Relaxed structures: Pmn21 Cu2HgSiSe4(010) on P-3m1 SrMg2As2(0001)

2 cells of Cu2HgSiSe4(010) on 6 of SrMg2As2(0001), with [100] along [1-100]; the film is strained by +0.4% and −4.7% in the plane and +2.5% along its normal. The learned potential PET-MAD placed the film on the substrate, for up to three pairs of terminations. DFT then relaxed up to 6 Å on each side of the interface, with the rest of the substrate held and the rest of the film rigid, and the same atoms of each slab alone.

The interface (36 As, 32 Cu, 16 Hg, 36 Mg, 64 Se, 16 Si and 18 Sr atoms), relaxed in r2SCAN+rVV10:
218
Lattice="0 7.6245 0 -13.2059 0 0 0 0 61.44" pbc="T T F"
Mg -11.009 1.274 6.635
Mg -6.607 1.274 6.635
Mg -2.205 1.274 6.635
Mg -8.808 5.087 6.635
Mg -4.406 5.087 6.635
Mg -0.004 5.087 6.635
As -8.807 2.544 7.221
As -4.405 2.544 7.221
As -0.003 2.544 7.221
As -11.008 6.356 7.221
As -6.606 6.356 7.221
As -2.204 6.356 7.221
Sr -8.803 0.004 9.232
Sr -4.401 0.004 9.232
Sr 0.001 0.004 9.232
Sr -11.004 3.816 9.232
Sr -6.602 3.816 9.232
Sr -2.2 3.816 9.232
As -11.005 1.271 11.151
As -6.603 1.271 11.151
As -2.201 1.271 11.151
As -8.804 5.083 11.151
As -4.402 5.083 11.151
As 0 5.083 11.151
Mg -8.804 2.542 11.957
Mg -4.402 2.542 11.957
Mg 0 2.542 11.957
Mg -11.005 6.354 11.957
Mg -6.603 6.354 11.957
Mg -2.201 6.354 11.957
Mg -11.005 1.271 13.856
Mg -6.603 1.271 13.856
Mg -2.201 1.271 13.856
Mg -8.804 5.083 13.856
Mg -4.402 5.083 13.856
Mg 0 5.083 13.856
As -8.804 2.542 14.662
As -4.402 2.542 14.662
As 0 2.542 14.662
As -11.005 6.354 14.662
As -6.603 6.354 14.662
As -2.201 6.354 14.662
Sr -8.804 0 16.601
Sr -4.402 0 16.601
Sr 0 0 16.601
Sr -11.005 3.812 16.601
Sr -6.603 3.812 16.601
Sr -2.201 3.812 16.601
As -11.005 1.271 18.539
As -6.603 1.271 18.539
As -2.201 1.271 18.539
As -8.804 5.083 18.539
As -4.402 5.083 18.539
As 0 5.083 18.539
Mg -8.804 2.542 19.346
Mg -4.402 2.542 19.346
Mg 0 2.542 19.346
Mg -11.005 6.354 19.346
Mg -6.603 6.354 19.346
Mg -2.201 6.354 19.346
Mg -11.005 1.271 21.244
Mg -6.603 1.271 21.244
Mg -2.201 1.271 21.244
Mg -8.804 5.083 21.244
Mg -4.402 5.083 21.244
Mg 0 5.083 21.244
As -4.399 2.539 22.047
As -10.994 6.344 22.05
As -2.203 6.363 22.046
As -0.004 2.538 22.051
As -8.805 2.552 22.052
As -6.614 6.344 22.05
Sr -8.815 0.019 23.983
Sr -11.022 3.799 23.999
Sr -6.579 3.807 23.997
Sr -2.215 3.842 23.966
Sr -13.162 7.604 23.962
Sr -4.445 7.609 23.968
As -6.636 1.269 25.794
As -10.991 1.268 25.86
As -2.209 1.291 25.922
As -4.395 5.082 25.93
As -0.007 5.075 25.853
As -8.807 5.077 26.185
Mg -2.19 6.266 26.616
Mg -13.113 2.579 26.666
Mg -6.476 6.467 26.746
Mg -8.809 2.384 26.759
Mg -4.555 2.587 26.759
Mg -11.136 6.439 26.803
Cu -2.357 1.123 28.143
Cu -8.646 4.94 28.425
Se -12.703 6.919 28.997
Se -6.031 2.781 29.092
Se -12.897 2.809 29.317
Se -6.268 6.793 29.407
Se -9.564 1.328 29.844
Cu -8.556 6.889 30.035
Se -3.06 0.549 30.249
Si -11.809 1.008 30.186
Cu -1.892 2.57 30.192
Si -5.316 1.037 30.325
Hg -5.101 4.675 30.639
Se -2.488 4.812 30.598
Hg -12.001 5.019 30.594
Se -9.321 4.738 30.675
Hg -8.589 1.032 32.372
Se -12.292 0.962 32.465
Se -5.906 1.081 32.541
Hg -1.7 1.048 32.641
Si -8.501 4.839 32.831
Si -1.938 4.834 32.794
Se -12.859 4.788 33.045
Se -6.228 4.878 33.033
Cu -11.74 2.842 33.841
Cu -5.134 2.911 33.834
Cu -5.142 6.857 33.825
Cu -11.74 6.723 33.854
Se -9.372 3.079 33.981
Se -2.769 3.079 33.981
Se -9.374 6.599 33.977
Se -2.771 6.599 33.977
Se -12.673 2.788 36.062
Se -6.07 2.788 36.062
Se -12.677 6.891 36.062
Se -6.074 6.891 36.062
Cu -8.438 2.955 36.212
Cu -1.835 2.955 36.212
Cu -8.444 6.716 36.208
Cu -1.841 6.716 36.208
Se -9.539 1.025 37.06
Se -2.936 1.025 37.06
Si -11.822 1.026 37.24
Si -5.219 1.026 37.24
Hg -11.766 4.842 37.503
Se -9.116 4.836 37.524
Hg -5.163 4.842 37.503
Se -2.513 4.836 37.524
Se -12.416 1.024 39.456
Hg -8.459 1.029 39.484
Se -5.813 1.024 39.456
Hg -1.856 1.029 39.484
Si -8.523 4.838 39.74
Si -1.92 4.838 39.74
Se -12.844 4.836 39.926
Se -6.241 4.836 39.926
Cu -11.739 2.903 40.774
Cu -5.136 2.903 40.774
Cu -11.742 6.77 40.772
Cu -5.139 6.77 40.772
Se -9.372 3.079 40.923
Se -2.769 3.079 40.923
Se -9.374 6.599 40.919
Se -2.771 6.599 40.919
Se -12.673 2.788 43.004
Se -6.07 2.788 43.004
Se -12.677 6.891 43.004
Se -6.074 6.891 43.004
Cu -8.438 2.955 43.154
Cu -1.835 2.955 43.154
Cu -8.444 6.716 43.15
Cu -1.841 6.716 43.15
Se -9.539 1.025 44.002
Se -2.936 1.025 44.002
Si -11.822 1.026 44.182
Si -5.219 1.026 44.182
Hg -11.766 4.842 44.445
Hg -5.163 4.842 44.445
Se -9.116 4.836 44.466
Se -2.513 4.836 44.466
Se -12.416 1.024 46.398
Hg -8.459 1.029 46.426
Se -5.813 1.024 46.398
Hg -1.856 1.029 46.426
Si -8.523 4.838 46.682
Si -1.92 4.838 46.682
Se -12.844 4.836 46.868
Se -6.241 4.836 46.868
Cu -11.739 2.903 47.716
Cu -5.136 2.903 47.716
Cu -11.742 6.77 47.714
Cu -5.139 6.77 47.714
Se -9.372 3.079 47.865
Se -2.769 3.079 47.865
Se -9.374 6.599 47.861
Se -2.771 6.599 47.861
Se -12.673 2.788 49.946
Se -6.07 2.788 49.946
Se -12.677 6.891 49.946
Se -6.074 6.891 49.946
Cu -8.438 2.955 50.097
Cu -1.835 2.955 50.097
Cu -8.444 6.716 50.092
Cu -1.841 6.716 50.092
Se -9.543 1.024 50.9
Se -2.94 1.024 50.9
Si -11.825 1.026 51.067
Si -5.222 1.026 51.067
Se -9.105 4.838 51.431
Se -2.502 4.838 51.431
Hg -11.792 4.838 51.558
Hg -5.189 4.838 51.558
Se -12.534 1.022 53.218
Se -5.931 1.022 53.218
Hg -8.642 1.035 53.38
Hg -2.039 1.035 53.38
Si -8.577 4.84 53.68
Si -1.974 4.84 53.68
Cu -11.515 2.996 53.901
Cu -4.912 2.996 53.901
Cu -11.517 6.669 53.889
Cu -4.914 6.669 53.889
Se -12.917 4.834 54.126
Se -6.314 4.834 54.126
Se -9.405 6.6 54.845
Se -2.802 6.6 54.845
Se -9.405 3.084 54.853
Se -2.802 3.084 54.853

The strained slab of Pmn21 Cu2HgSiSe4(010) alone (32 Cu, 16 Hg, 64 Se and 16 Si atoms), relaxed in r2SCAN+rVV10:
128
Lattice="0 7.6245 0 -13.2059 0 0 0 0 40.32" pbc="T T F"
Se -12.691 2.785 7.272
Se -6.088 2.785 7.27
Se -12.69 6.89 7.269
Se -6.088 6.89 7.268
Se -9.604 1.022 8.025
Se -3.002 1.02 8.022
Cu -8.206 2.855 8.215
Cu -1.604 2.852 8.218
Cu -8.206 6.811 8.209
Cu -1.603 6.812 8.212
Si -11.885 1.025 8.455
Si -5.283 1.025 8.453
Hg -11.948 4.839 8.745
Hg -5.344 4.839 8.744
Se -9.229 4.834 8.889
Se -2.625 4.834 8.89
Hg -8.531 1.027 10.588
Hg -1.929 1.027 10.586
Se -12.438 1.024 10.693
Se -5.834 1.024 10.692
Si -8.516 4.837 11.045
Si -1.913 4.837 11.045
Se -12.835 4.836 11.228
Se -6.232 4.836 11.227
Cu -11.745 2.871 12.029
Cu -5.142 2.872 12.029
Cu -11.747 6.801 12.03
Cu -5.145 6.801 12.03
Se -9.374 3.078 12.18
Se -2.771 3.078 12.18
Se -9.377 6.598 12.176
Se -2.774 6.598 12.176
Se -12.675 2.787 14.261
Se -6.072 2.787 14.261
Se -12.679 6.889 14.261
Se -6.076 6.889 14.261
Cu -8.44 2.954 14.411
Cu -1.837 2.954 14.411
Cu -8.446 6.715 14.407
Cu -1.843 6.715 14.407
Se -9.541 1.023 15.259
Se -2.938 1.023 15.259
Si -11.824 1.025 15.439
Si -5.221 1.025 15.439
Hg -11.768 4.841 15.702
Se -9.118 4.835 15.723
Hg -5.165 4.841 15.702
Se -2.515 4.835 15.723
Se -12.418 1.023 17.655
Hg -8.461 1.028 17.683
Se -5.815 1.023 17.655
Hg -1.858 1.028 17.683
Si -8.525 4.837 17.939
Si -1.922 4.837 17.939
Se -12.846 4.835 18.125
Se -6.243 4.835 18.125
Cu -11.741 2.902 18.973
Cu -5.138 2.902 18.973
Cu -11.744 6.768 18.971
Cu -5.141 6.768 18.971
Se -9.374 3.078 19.122
Se -2.771 3.078 19.122
Se -9.377 6.598 19.118
Se -2.774 6.598 19.118
Se -12.675 2.787 21.203
Se -6.072 2.787 21.203
Se -12.679 6.889 21.203
Se -6.076 6.889 21.203
Cu -8.446 6.715 21.349
Cu -1.843 6.715 21.349
Cu -8.44 2.954 21.354
Cu -1.837 2.954 21.354
Se -9.541 1.023 22.201
Se -2.938 1.023 22.201
Si -11.824 1.025 22.381
Si -5.221 1.025 22.381
Hg -11.768 4.841 22.644
Hg -5.165 4.841 22.644
Se -9.118 4.835 22.665
Se -2.515 4.835 22.665
Se -12.418 1.023 24.597
Hg -8.461 1.028 24.625
Se -5.815 1.023 24.597
Hg -1.858 1.028 24.625
Si -8.525 4.837 24.881
Si -1.922 4.837 24.881
Se -12.846 4.835 25.067
Se -6.243 4.835 25.067
Cu -11.741 2.902 25.915
Cu -5.138 2.902 25.915
Cu -11.744 6.768 25.913
Cu -5.141 6.768 25.913
Se -9.374 3.078 26.064
Se -2.771 3.078 26.064
Se -9.377 6.598 26.06
Se -2.774 6.598 26.06
Se -12.675 2.787 28.145
Se -6.072 2.787 28.145
Se -12.679 6.889 28.145
Se -6.076 6.889 28.145
Cu -8.44 2.954 28.296
Cu -1.837 2.954 28.296
Cu -8.446 6.715 28.291
Cu -1.843 6.715 28.291
Se -9.545 1.023 29.099
Se -2.942 1.023 29.099
Si -11.827 1.025 29.266
Si -5.224 1.025 29.266
Se -9.107 4.836 29.63
Se -2.504 4.836 29.63
Hg -11.794 4.837 29.757
Hg -5.191 4.837 29.757
Se -12.536 1.021 31.417
Se -5.933 1.021 31.417
Hg -8.644 1.034 31.579
Hg -2.041 1.034 31.579
Si -8.579 4.838 31.879
Si -1.977 4.838 31.879
Cu -11.517 2.995 32.101
Cu -4.914 2.995 32.101
Cu -11.519 6.667 32.088
Cu -4.916 6.667 32.088
Se -12.92 4.832 32.325
Se -6.317 4.832 32.325
Se -9.408 6.599 33.044
Se -2.805 6.599 33.044
Se -9.407 3.082 33.052
Se -2.804 3.082 33.052
